Relaxed structures from a DFT study of N on Si's site at the 30° Shockley partial in Si (Fd-3m)

They can include metastable forms and reference structures, such as a clean host or a free molecule. Learned potentials proposed many of the starting structures, and made any amorphous part.

The defect in the perfect supercell (NSi575, net moment 1 μB), relaxed in r2SCAN:
576
Lattice="20.0042 -18.8602 0 20.0042 18.8602 0 0 0 15.3993" pbc="T T T"
Si 20.005 -16.504 -0.001
Si 22.229 -15.714 -0.001
Si 15.56 -13.368 -0.001
Si 22.234 -13.356 -0.001
Si 17.783 -12.578 0
Si 11.115 -10.22 0
Si 17.786 -10.219 0
Si 13.338 -9.433 0
Si 20.009 -9.43 0
Si 13.338 -7.074 0.001
Si 20.015 -7.071 0
Si 8.889 -6.289 0.001
Si 15.562 -6.287 0.001
Si 22.241 -6.286 -0.002
Si 8.891 -3.931 0.001
Si 15.561 -3.928 0.001
Si 22.233 -3.928 0
Si 28.905 -3.935 0.003
Si 4.445 -3.144 0.001
Si 11.114 -3.144 0.001
Si 17.783 -3.14 0.001
Si 24.456 -3.144 -0.001
Si 4.446 -0.785 0
Si 11.114 -0.785 0.001
Si 17.781 -0.781 0.001
Si 24.452 -0.787 0
Si 37.782 -0.791 -0.002
Si 6.669 0.002 0
Si 13.336 0.002 0.001
Si 20.005 0.003 0.001
Si 26.676 -0.005 -0.001
Si 6.671 2.361 0
Si 13.336 2.36 0.001
Si 20.003 2.361 0.001
Si 26.674 2.353 0
Si 8.892 3.15 -0.001
Si 22.227 3.144 0.001
Si 28.9 3.13 -0.001
Si 15.556 3.153 0.002
Si 8.895 5.509 -0.001
Si 15.553 5.512 0
Si 22.225 5.502 0.001
Si 28.898 5.49 0
Si 17.777 6.293 -0.001
Si 24.449 6.285 0.001
Si 31.119 6.281 0
Si 24.447 8.643 0.001
Si 19.998 9.432 -0.001
Si 26.672 9.426 0.001
Si 19.993 11.789 0
Si 26.669 11.784 0.001
Si 22.218 12.574 0.001
Si 22.225 14.931 0.001
Si 32.226 -6.284 1.832
Si 18.895 -15.718 1.924
Si 18.898 -13.36 1.924
Si 25.565 -13.357 1.924
Si 14.449 -12.58 1.924
Si 21.122 -12.571 1.924
Si 14.45 -10.22 1.924
Si 21.126 -10.213 1.923
Si 27.792 -10.211 1.923
Si 10.003 -9.434 1.926
Si 16.674 -9.432 1.925
Si 23.351 -9.426 1.921
Si 10.001 -7.075 1.927
Si 16.676 -7.073 1.925
Si 23.373 -7.069 1.913
Si 30.013 -7.064 1.923
Si 12.226 -6.288 1.926
Si 18.9 -6.285 1.925
Si 25.608 -6.287 1.903
Si 5.556 -3.931 1.926
Si 12.226 -3.93 1.926
Si 18.896 -3.926 1.926
Si 25.57 -3.931 1.922
Si 32.224 -3.937 1.923
Si 34.447 -3.151 1.919
Si 7.779 -3.144 1.925
Si 14.449 -3.142 1.926
Si 21.12 -3.142 1.925
Si 27.79 -3.147 1.925
Si 1.108 -0.788 1.924
Si 7.78 -0.785 1.925
Si 14.448 -0.784 1.926
Si 21.117 -0.784 1.926
Si 27.79 -0.793 1.922
Si 34.452 -0.794 1.923
Si 3.332 -0.001 1.924
Si 10.002 0.003 1.925
Si 16.669 0.007 1.927
Si 23.34 0 1.925
Si 30.023 -0.044 1.903
Si 36.673 -0.004 1.924
Si 30.016 2.325 1.913
Si 3.335 2.358 1.924
Si 10.003 2.363 1.924
Si 16.667 2.366 1.926
Si 23.338 2.358 1.926
Si 36.676 2.354 1.924
Si 5.558 3.145 1.924
Si 18.891 3.148 1.926
Si 25.563 3.141 1.925
Si 32.231 3.131 1.921
Si 12.225 3.151 1.924
Si 12.224 5.51 1.923
Si 18.889 5.507 1.925
Si 25.561 5.499 1.926
Si 32.231 5.491 1.923
Si 7.783 6.291 1.924
Si 14.431 6.332 1.905
Si 21.113 6.289 1.926
Si 27.786 6.28 1.925
Si 21.109 8.647 1.925
Si 27.784 8.639 1.926
Si 14.419 8.708 1.888
Si 10.008 9.438 1.919
Si 16.654 9.442 1.915
Si 23.334 9.43 1.925
Si 16.601 11.794 1.887
Si 23.33 11.787 1.926
Si 18.846 12.574 1.905
Si 25.556 12.571 1.927
Si 18.885 14.929 1.922
Si 21.11 15.714 1.924
Si 20.005 -16.503 3.85
Si 22.228 -15.716 3.85
Si 15.563 -13.362 3.849
Si 22.23 -13.358 3.85
Si 17.786 -12.574 3.849
Si 24.453 -12.572 3.85
Si 11.116 -10.222 3.85
Si 17.788 -10.216 3.849
Si 24.456 -10.214 3.849
Si 13.339 -9.433 3.85
Si 20.012 -9.428 3.848
Si 26.679 -9.428 3.849
Si 20.021 -7.07 3.845
Si 26.683 -7.071 3.848
Si 22.249 -6.286 3.841
Si 22.233 -3.929 3.849
Si 35.558 -3.929 3.847
Si 4.441 -3.146 3.85
Si 24.456 -3.146 3.847
Si 4.443 -0.787 3.849
Si 11.114 -0.784 3.85
Si 24.455 -0.788 3.848
Si 31.122 -0.796 3.848
Si 37.785 -0.787 3.85
Si -0.001 -0.001 3.85
Si 6.667 0 3.85
Si 26.678 -0.004 3.847
Si 33.343 -0.006 3.849
Si 6.668 2.358 3.85
Si 13.335 2.364 3.849
Si 26.676 2.353 3.848
Si 33.343 2.352 3.849
Si 8.891 3.145 3.85
Si 28.904 3.123 3.841
Si 35.565 3.14 3.849
Si 15.551 3.167 3.844
Si 8.892 5.503 3.85
Si 15.544 5.532 3.837
Si 28.9 5.485 3.846
Si 11.112 6.293 3.849
Si 17.773 6.298 3.846
Si 31.121 6.279 3.849
Si 11.112 8.65 3.847
Si 17.767 8.655 3.844
Si 13.331 9.444 3.842
Si 19.992 9.435 3.846
Si 13.326 11.795 3.806
Si 19.971 11.791 3.837
Si 15.544 12.575 3.842
Si 22.203 12.572 3.844
Si 22.22 14.93 3.849
Si 17.777 15.716 3.848
Si 13.341 -7.075 3.851
Si 8.887 -6.289 3.852
Si 15.565 -6.287 3.851
Si 28.903 -6.284 3.85
Si 8.89 -3.93 3.851
Si 15.562 -3.928 3.851
Si 28.897 -3.929 3.852
Si 31.119 -3.15 3.85
Si 11.114 -3.143 3.85
Si 17.784 -3.139 3.852
Si 17.781 -0.778 3.853
Si 13.336 0.005 3.85
Si 20.005 0.003 3.851
Si 20.002 2.362 3.852
Si 22.227 3.145 3.852
Si 22.223 5.503 3.852
Si 24.448 6.285 3.851
Si 24.445 8.643 3.851
Si 26.671 9.424 3.852
Si 26.666 11.783 3.853
Si 18.895 -15.717 5.775
Si 18.896 -13.359 5.775
Si 25.563 -13.358 5.775
Si 14.451 -12.576 5.775
Si 21.119 -12.572 5.775
Si 14.453 -10.218 5.775
Si 21.122 -10.214 5.775
Si 27.787 -10.214 5.775
Si 16.677 -9.431 5.775
Si 23.346 -9.429 5.775
Si 10.002 -7.076 5.775
Si 16.682 -7.072 5.775
Si 23.349 -7.071 5.775
Si 30.011 -7.071 5.775
Si 12.226 -6.288 5.775
Si 18.909 -6.285 5.775
Si 25.57 -6.286 5.775
Si 32.23 -6.287 5.775
Si 5.553 -3.932 5.775
Si 12.226 -3.929 5.775
Si 18.898 -3.927 5.775
Si 25.564 -3.929 5.775
Si 32.23 -3.934 5.775
Si 7.777 -3.145 5.775
Si 14.449 -3.141 5.775
Si 21.122 -3.144 5.775
Si 27.785 -3.143 5.775
Si 34.45 -3.145 5.775
Si 1.11 -0.787 5.775
Si 7.778 -0.786 5.775
Si 14.448 -0.781 5.775
Si 21.119 -0.785 5.775
Si 27.787 -0.787 5.775
Si 34.453 -0.789 5.775
Si 3.333 -0.001 5.775
Si 10.001 0.001 5.775
Si 16.666 0.016 5.775
Si 23.344 -0.002 5.775
Si 30.011 -0.008 5.775
Si 36.675 -0.002 5.775
Si 30.011 2.349 5.775
Si 3.334 2.357 5.775
Si 10.002 2.36 5.775
Si 16.661 2.38 5.775
Si 23.341 2.356 5.775
Si 36.676 2.356 5.775
Si 5.557 3.144 5.775
Si 12.223 3.149 5.775
Si 25.565 3.14 5.775
Si 32.232 3.137 5.775
Si 18.888 3.153 5.775
Si 12.222 5.508 5.775
Si 18.883 5.511 5.775
Si 25.562 5.497 5.775
Si 32.233 5.496 5.775
Si 7.781 6.289 5.775
Si 14.441 6.303 5.775
Si 21.108 6.292 5.775
Si 27.789 6.272 5.775
Si 27.786 8.633 5.775
Si 14.439 8.66 5.775
Si 21.103 8.65 5.775
Si 10.004 9.433 5.775
Si 16.662 9.436 5.775
Si 23.329 9.43 5.775
Si 30.008 9.425 5.775
Si 16.652 11.791 5.775
Si 23.315 11.788 5.775
Si 18.876 12.574 5.775
Si 25.546 12.57 5.775
Si 18.886 14.931 5.775
Si 21.11 15.716 5.775
Si 20.005 -16.503 7.7
Si 22.228 -15.716 7.7
Si 15.563 -13.362 7.701
Si 22.23 -13.358 7.7
Si 17.786 -12.574 7.701
Si 24.453 -12.572 7.7
Si 11.116 -10.222 7.7
Si 17.788 -10.216 7.701
Si 24.457 -10.214 7.701
Si 13.339 -9.434 7.7
Si 20.012 -9.428 7.702
Si 26.679 -9.428 7.701
Si 13.341 -7.075 7.699
Si 20.021 -7.07 7.705
Si 26.683 -7.071 7.702
Si 8.887 -6.289 7.699
Si 15.565 -6.287 7.699
Si 22.249 -6.286 7.709
Si 28.903 -6.285 7.699
Si 8.89 -3.93 7.7
Si 15.562 -3.928 7.7
Si 22.233 -3.929 7.702
Si 28.897 -3.929 7.698
Si 35.558 -3.929 7.703
Si 31.119 -3.15 7.699
Si 4.441 -3.146 7.7
Si 11.114 -3.143 7.7
Si 17.784 -3.139 7.699
Si 24.456 -3.146 7.703
Si 4.443 -0.787 7.7
Si 11.114 -0.784 7.7
Si 17.781 -0.779 7.698
Si 24.455 -0.788 7.702
Si 31.122 -0.795 7.701
Si 37.785 -0.787 7.7
Si -0.001 -0.001 7.7
Si 6.667 0 7.7
Si 13.336 0.005 7.7
Si 20.005 0.003 7.699
Si 26.678 -0.004 7.702
Si 33.343 -0.006 7.701
Si 6.668 2.358 7.7
Si 13.335 2.364 7.701
Si 20.002 2.362 7.699
Si 26.676 2.353 7.702
Si 33.343 2.352 7.701
Si 8.891 3.145 7.7
Si 22.227 3.145 7.699
Si 28.904 3.123 7.708
Si 35.565 3.14 7.701
Si 15.551 3.167 7.706
Si 8.892 5.503 7.7
Si 15.544 5.532 7.713
Si 22.224 5.503 7.698
Si 28.9 5.485 7.704
Si 11.112 6.293 7.701
Si 17.773 6.297 7.704
Si 24.448 6.285 7.699
Si 31.121 6.279 7.701
Si 24.445 8.643 7.699
Si 11.112 8.65 7.703
Si 17.767 8.655 7.706
Si 13.331 9.444 7.708
Si 19.992 9.435 7.704
Si 26.671 9.424 7.698
Si 13.326 11.795 7.745
Si 19.971 11.791 7.713
Si 26.666 11.784 7.697
Si 15.544 12.575 7.708
Si 22.203 12.572 7.706
Si 22.221 14.93 7.701
Si 17.777 15.716 7.701
Si 18.895 -15.718 9.626
Si 18.898 -13.36 9.626
Si 25.565 -13.357 9.626
Si 14.449 -12.58 9.626
Si 21.122 -12.571 9.627
Si 14.45 -10.22 9.626
Si 21.126 -10.213 9.627
Si 27.792 -10.211 9.626
Si 10.003 -9.434 9.624
Si 16.674 -9.432 9.625
Si 23.351 -9.426 9.629
Si 10.001 -7.075 9.624
Si 16.676 -7.073 9.625
Si 23.372 -7.069 9.637
Si 30.012 -7.064 9.627
Si 12.226 -6.288 9.624
Si 18.9 -6.285 9.626
Si 25.608 -6.287 9.647
Si 5.556 -3.931 9.624
Si 12.226 -3.93 9.624
Si 18.896 -3.926 9.624
Si 25.57 -3.931 9.628
Si 32.224 -3.937 9.627
Si 34.447 -3.151 9.631
Si 7.779 -3.144 9.625
Si 14.449 -3.142 9.624
Si 21.119 -3.142 9.625
Si 27.79 -3.147 9.625
Si 1.108 -0.788 9.626
Si 7.78 -0.785 9.625
Si 14.448 -0.784 9.624
Si 21.117 -0.784 9.624
Si 27.79 -0.793 9.628
Si 34.452 -0.794 9.626
Si 3.332 -0.001 9.626
Si 10.002 0.003 9.625
Si 16.669 0.006 9.624
Si 23.34 0 9.625
Si 30.023 -0.044 9.647
Si 36.673 -0.004 9.626
Si 30.016 2.325 9.637
Si 3.335 2.358 9.626
Si 10.003 2.363 9.626
Si 16.667 2.366 9.624
Si 23.338 2.358 9.624
Si 36.676 2.354 9.626
Si 5.558 3.145 9.626
Si 18.891 3.148 9.625
Si 25.563 3.141 9.625
Si 32.231 3.131 9.629
Si 12.225 3.151 9.626
Si 12.224 5.51 9.627
Si 18.889 5.507 9.625
Si 25.561 5.499 9.624
Si 32.231 5.491 9.627
Si 7.783 6.291 9.626
Si 14.431 6.332 9.646
Si 21.113 6.289 9.625
Si 27.786 6.279 9.625
Si 21.109 8.647 9.625
Si 27.784 8.639 9.624
Si 10.008 9.438 9.631
Si 16.654 9.442 9.635
Si 23.334 9.43 9.625
Si 23.33 11.787 9.624
Si 18.846 12.574 9.646
Si 25.556 12.571 9.624
Si 18.885 14.93 9.627
Si 21.11 15.714 9.626
Si 32.226 -6.283 9.718
Si 14.419 8.709 9.663
Si 16.601 11.794 9.663
Si 11.115 -10.22 11.55
Si 13.338 -9.433 11.55
Si 13.338 -7.074 11.549
Si 8.889 -6.289 11.549
Si 15.562 -6.287 11.55
Si 8.891 -3.931 11.549
Si 15.561 -3.928 11.55
Si 28.905 -3.935 11.546
Si 4.445 -3.144 11.55
Si 11.114 -3.144 11.549
Si 17.783 -3.14 11.55
Si 4.446 -0.785 11.55
Si 11.114 -0.785 11.549
Si 17.781 -0.781 11.549
Si 24.452 -0.787 11.55
Si 13.336 0.002 11.549
Si 20.005 0.003 11.549
Si 13.336 2.36 11.549
Si 20.003 2.361 11.549
Si 22.227 3.144 11.55
Si 15.556 3.153 11.549
Si 22.225 5.502 11.549
Si 28.898 5.49 11.55
Si 24.449 6.285 11.55
Si 24.447 8.643 11.549
Si 26.672 9.426 11.549
Si 26.669 11.784 11.549
Si 22.218 12.574 11.549
Si 22.225 14.931 11.549
Si 20.006 -16.504 11.551
Si 22.229 -15.714 11.551
Si 15.56 -13.368 11.551
Si 22.234 -13.356 11.552
Si 17.783 -12.578 11.551
Si 24.459 -12.566 11.552
Si 17.786 -10.218 11.55
Si 24.466 -10.209 11.553
Si 20.009 -9.43 11.55
Si 26.693 -9.42 11.555
Si 20.015 -7.071 11.55
Si 26.747 -7.068 11.582
Si 22.241 -6.286 11.551
Si 29 -6.282 11.599
Si 22.233 -3.928 11.55
Si 35.562 -3.935 11.557
Si 31.149 -3.243 11.599
Si 24.456 -3.144 11.551
Si 31.139 -0.857 11.582
Si 37.782 -0.791 11.551
Si 6.669 0.002 11.55
Si 26.676 -0.005 11.551
Si 33.339 -0.022 11.555
Si 33.34 2.34 11.553
Si 6.671 2.361 11.55
Si 26.674 2.353 11.55
Si 8.892 3.15 11.552
Si 28.9 3.13 11.551
Si 35.561 3.132 11.552
Si 8.895 5.509 11.551
Si 15.553 5.512 11.55
Si 11.115 6.292 11.552
Si 17.778 6.293 11.551
Si 31.119 6.281 11.55
Si 11.119 8.649 11.557
Si 17.774 8.651 11.553
Si 19.998 9.432 11.551
Si 13.3 9.521 11.609
Si 19.993 11.79 11.55
Si 15.463 12.579 11.609
Si 17.779 15.714 11.552
Si 20.002 18.859 11.552
Si 13.178 11.901 11.808
Si 18.883 -15.732 13.475
Si 18.891 -13.37 13.475
Si 25.585 -13.334 13.475
Si 14.449 -12.578 13.475
Si 21.115 -12.577 13.475
Si 14.45 -10.219 13.475
Si 21.12 -10.218 13.475
Si 27.838 -10.155 13.475
Si 10.003 -9.434 13.475
Si 16.673 -9.431 13.475
Si 23.345 -9.429 13.475
Si 30.081 -9.34 13.475
Si 10.002 -7.075 13.475
Si 16.676 -7.073 13.475
Si 23.357 -7.072 13.475
Si 30.323 -6.96 13.474
Si 12.225 -6.288 13.475
Si 18.9 -6.285 13.475
Si 25.585 -6.287 13.475
N 32.224 -6.283 13.474
Si 32.229 -4.265 13.474
Si 5.556 -3.931 13.475
Si 12.226 -3.93 13.475
Si 18.896 -3.927 13.475
Si 25.571 -3.93 13.475
Si 27.795 -3.151 13.475
Si 34.393 -3.242 13.474
Si 7.779 -3.144 13.475
Si 14.448 -3.142 13.475
Si 21.119 -3.142 13.475
Si 34.414 -0.856 13.475
Si 1.115 -0.782 13.475
Si 7.78 -0.786 13.475
Si 14.448 -0.784 13.475
Si 21.117 -0.784 13.475
Si 27.788 -0.795 13.475
Si 3.338 0.007 13.475
Si 10.002 0.001 13.475
Si 16.669 0.006 13.475
Si 23.34 0 13.475
Si 30.015 -0.023 13.475
Si 36.647 -0.041 13.475
Si 30.012 2.339 13.475
Si 36.661 2.328 13.475
Si 3.344 2.367 13.475
Si 10.003 2.359 13.475
Si 16.667 2.366 13.475
Si 23.338 2.358 13.475
Si 12.225 3.145 13.475
Si 18.891 3.147 13.475
Si 25.562 3.141 13.475
Si 32.231 3.134 13.475
Si 5.569 3.161 13.475
Si 12.225 5.502 13.475
Si 18.89 5.505 13.475
Si 25.561 5.498 13.475
Si 32.231 5.494 13.475
Si 7.81 6.329 13.475
Si 14.443 6.295 13.475
Si 21.113 6.288 13.475
Si 27.786 6.279 13.475
Si 21.111 8.646 13.475
Si 27.784 8.638 13.475
Si 14.436 8.652 13.475
Si 16.659 9.439 13.475
Si 23.335 9.43 13.475
Si 16.66 11.798 13.475
Si 23.331 11.787 13.475
Si 18.885 12.577 13.475
Si 25.556 12.571 13.475
Si 18.894 14.933 13.475
Si 21.117 15.72 13.475
Si 13.179 11.9 15.142
Si 29.001 -6.282 15.35
Si 31.149 -3.244 15.35
Si 13.3 9.521 15.341
Si 15.462 12.579 15.341
Si 24.459 -12.566 15.397
Si 24.466 -10.209 15.396
Si 26.693 -9.42 15.394
Si 26.747 -7.068 15.367
Si 35.561 -3.935 15.392
Si 31.139 -0.857 15.367
Si 33.339 -0.022 15.394
Si 33.34 2.34 15.396
Si 35.561 3.132 15.398
Si 11.116 6.293 15.397
Si 11.119 8.65 15.392
Si 17.774 8.651 15.396
Si 17.778 15.714 15.397
Si 20.001 18.859 15.398
